Relaxed structures from a DFT study of the aqueous equilibrium [AlF3(H2O)3] ⇌ [AlF3(OH)(H2O)]⁻ + H2O + H⁺

They can include metastable forms and fragments. Learned potentials proposed many of the starting structures.

A dissolved species (1 Al, 3 F, 4 H and 2 O atoms, singlet), relaxed in B3LYP-D4 in a continuum of water:
10
pbc="F F F"
Al 0.034 0.064 -0.043
F -0.771 -1.202 0.779
F 1.693 0.293 0.3
F -0.893 0.995 -1.139
O -0.383 1.392 1.369
O 0.565 -1.1 -1.557
H 0.03 1.263 2.239
H -1.317 1.598 1.54
H -0.139 -1.472 -2.114
H 1.181 -1.83 -1.374

A dissolved species (1 Al, 3 F, 6 H and 3 O atoms, singlet), relaxed in B3LYP-D4 in a continuum of water:
13
pbc="F F F"
Al 0.569 -0.463 -0.107
F 0.411 -2.128 0.43
F 2.115 -0.094 0.639
F 1.132 -0.767 -1.743
O -0.425 0.044 1.573
O -1.297 -0.472 -0.872
O 0.406 1.514 -0.468
H -0.334 -0.596 2.298
H -0.244 0.919 1.955
H -1.413 -1.036 -1.654
H -2.026 -0.688 -0.267
H 1.256 1.975 -0.569
H -0.148 1.791 -1.217

A dissolved species (1 Al, 3 F, 2 H and 1 O atoms, singlet), relaxed in B3LYP-D4 in a continuum of water:
7
pbc="F F F"
Al 0.334 -0.335 -0.581
F 1.205 -1.582 0.143
F 1.326 0.838 -1.266
F -0.868 -0.908 -1.61
O -0.58 0.576 0.742
H -0.15 1.262 1.286
H -1.267 0.149 1.287

A dissolved species (1 Al, 3 F, 4 H and 2 O atoms, singlet), relaxed in B3LYP-D4 in a continuum of water:
10
pbc="F F F"
Al 0.03 -0.026 0.032
F -1.623 -0.344 -0.271
F 0.924 -0.947 1.16
F 0.769 1.253 -0.831
O 0.619 -1.278 -1.391
O -0.522 1.173 1.516
H 0.442 -2.225 -1.261
H -1.166 1.872 1.31
H 0.179 1.598 2.04
H 0.348 -1.077 -2.304

A dissolved species (1 Al, 3 F, 6 H and 3 O atoms, singlet), relaxed in B3LYP-D4 in a continuum of water:
13
pbc="F F F"
Al 0.146 -0.17 0.484
F 0.446 -0.779 2.104
F -1.588 -0.478 0.496
F 1.83 0.153 0.094
O -0.084 1.668 1.242
O -0.223 0.719 -1.296
O 0.369 -1.95 -0.388
H -0.536 2.322 0.684
H -0.417 -2.349 -0.797
H 0.497 0.743 -1.946
H -1.03 0.462 -1.772
H 1.098 -2.057 -1.021
H -0.509 1.716 2.114

A dissolved species (1 Al, 3 F, 6 H and 3 O atoms, singlet), relaxed in B3LYP-D4 in a continuum of water:
13
pbc="F F F"
Al 0.041 0.563 -0.175
F 0.062 2.277 -0.567
F 1.596 0.542 0.637
F -1.516 0.231 -0.913
O 0.938 0.077 -1.888
O 0.016 -1.437 0.265
O -0.857 0.901 1.574
H 0.412 -0.432 -2.527
H 1.802 -0.364 -1.834
H -0.859 -1.853 0.329
H 0.517 -1.725 1.045
H -0.383 0.635 2.38
H -1.77 0.584 1.676

A dissolved species with 12 outer waters (1 Al, 3 F, 30 H and 15 O atoms, singlet), relaxed in B3LYP-D4 in a continuum of water:
49
pbc="F F F"
Al 0.37 -0.119 -1.136
F 1.02 1.408 -1.803
F 1.928 -0.473 -0.302
F -1.218 0.115 -1.943
O 0.98 -1.092 -2.725
O -0.282 -1.816 -0.399
O -0.305 0.794 0.451
H 0.436 -1.878 -3.018
H 1.919 -1.397 -2.671
H -1.26 -1.921 -0.267
H 0.123 -2.067 0.478
H 0.137 0.601 1.325
H -1.28 0.736 0.623
O 0.217 1.445 5.105
H -0.016 0.808 5.799
H -0.569 2.008 5.02
O 3.275 0.936 1.581
H 3.151 1.902 1.42
H 2.87 0.489 0.807
O 2.867 3.649 1.215
H 2.498 4.014 2.033
H 2.141 3.737 0.546
O 0.629 -2.406 2.049
H 1.493 -2.844 2.079
H 0.784 -1.496 2.408
O 0.884 3.776 -0.659
H 1.071 4.425 -1.354
H 0.911 2.895 -1.111
O -2.997 0.602 0.809
H -3.271 1.129 0.014
H -3.42 1.015 1.576
O 0.931 0.207 2.748
H 1.842 0.519 2.514
H 0.672 0.651 3.59
O -2.846 -1.883 -2.728
H -3.079 -2.156 -1.818
H -2.297 -1.086 -2.56
O -0.55 -3.131 -3.541
H -1.439 -2.805 -3.248
H -0.384 -3.925 -3.01
O -3.23 1.847 -1.579
H -3.963 1.57 -2.149
H -2.474 1.27 -1.835
O -2.95 -2.034 0.084
H -3.1 -1.125 0.441
H -3.187 -2.646 0.796
O 3.535 -1.764 -2.023
H 3.196 -1.275 -1.242
H 4.238 -1.205 -2.388

A dissolved species (1 Al, 3 F, 1 H and 1 O atoms, charge -1, singlet), relaxed in B3LYP-D4 in a continuum of water:
6
pbc="F F F"
Al -0.267 0.209 0.151
F -0.582 -0.566 1.643
F -1.765 0.625 -0.556
F 0.579 1.651 0.509
O 0.572 -0.808 -0.985
H 1.463 -1.112 -0.762

A dissolved species (1 Al, 3 F, 3 H and 2 O atoms, charge -1, singlet), relaxed in B3LYP-D4 in a continuum of water:
9
pbc="F F F"
Al -0.187 -0.507 0.36
F 0.365 -1.545 -0.915
F 0.928 -0.329 1.676
F -1.217 -1.707 1.155
O -1.44 0.702 0.024
O 1.071 0.987 -0.538
H 0.801 1.254 -1.432
H -2.323 0.419 0.294
H 2.002 0.724 -0.623

A dissolved species with 12 outer waters (1 Al, 3 F, 25 H and 13 O atoms, charge -1, singlet), relaxed in B3LYP-D4 in a continuum of water:
42
pbc="F F F"
Al -0.504 -0.711 1.606
F -0.45 -1.306 3.21
F -2.139 -0.354 1.253
F 0.37 0.761 1.599
O 0.105 -1.854 0.442
H 1.043 -1.756 0.158
O 3.141 3.79 -0.361
H 3.825 3.248 0.059
H 2.371 3.181 -0.467
O 0.947 2.147 -0.691
H 0.749 1.705 0.161
H 1.193 1.398 -1.299
O 1.755 -2.988 3.486
H 1.002 -2.374 3.592
H 1.436 -3.599 2.782
O 1.551 0.026 -2.266
H 0.676 -0.43 -2.311
H 2.062 -0.513 -1.624
O 0.519 -4.376 1.409
H 1.069 -4.83 0.752
H 0.302 -3.498 1
O 2.763 -1.605 -0.33
H 3.132 -1.49 0.587
H 3.124 -2.445 -0.652
O 3.523 -1.31 2.244
H 4.425 -1.581 2.471
H 2.929 -1.945 2.725
O -5.319 1.707 -0.958
H -5.767 1.751 -1.816
H -4.489 1.197 -1.13
O -0.873 -1.348 -2.096
H -0.603 -1.612 -1.184
H -1.603 -0.709 -1.942
O -1.477 2.866 -1.661
H -1.352 3.113 -2.59
H -0.568 2.661 -1.314
O -2.853 0.507 -1.273
H -2.644 0.257 -0.349
H -2.351 1.345 -1.428
O -3.743 4.01 -0.411
H -2.905 3.687 -0.804
H -4.372 3.276 -0.581

A dissolved species with 12 outer waters (1 Al, 3 F, 27 H and 14 O atoms, charge -1, singlet), relaxed in B3LYP-D4 in a continuum of water:
45
pbc="F F F"
Al -0.831 -0.327 0.715
F -0.979 -1.591 2.008
F -2.482 0.18 0.975
F 0.402 0.516 1.648
O -0.357 -1.525 -0.528
H -0.373 -2.439 -0.213
O -0.729 1.035 -0.657
H 0.018 1.021 -1.319
H -0.809 1.991 -0.374
O 3.046 -0.172 1.2
H 3.164 -1.009 1.711
H 2.139 0.122 1.42
O 2.252 -1.138 -1.291
H 1.318 -1.346 -1.037
H 2.641 -0.799 -0.45
O -1.989 -1.289 -2.702
H -1.369 -1.415 -1.938
H -2.724 -0.764 -2.314
O -3.118 -1.917 3.625
H -2.809 -2.509 4.326
H -2.337 -1.794 3.042
O -0.692 3.619 -0.002
H -0.348 3.562 0.92
H 0.104 3.773 -0.564
O 3.291 -2.563 2.577
H 3.893 -3.159 2.107
H 2.393 -2.969 2.469
O 0.777 -3.593 2.251
H 0.119 -2.861 2.186
H 0.483 -4.133 3
O -0.439 0.121 -4.431
H -0.972 0.825 -4.832
H -1.065 -0.368 -3.83
O 1.232 1.078 -2.484
H 0.701 0.762 -3.257
H 1.731 0.29 -2.146
O -3.977 0.161 -1.311
H -3.48 0.234 -0.466
H -4.066 1.074 -1.624
O 1.545 3.681 -1.637
H 1.48 2.772 -2.014
H 1.536 4.276 -2.402
O 0.221 3.065 2.565
H 1.11 3.394 2.766
H 0.349 2.125 2.313
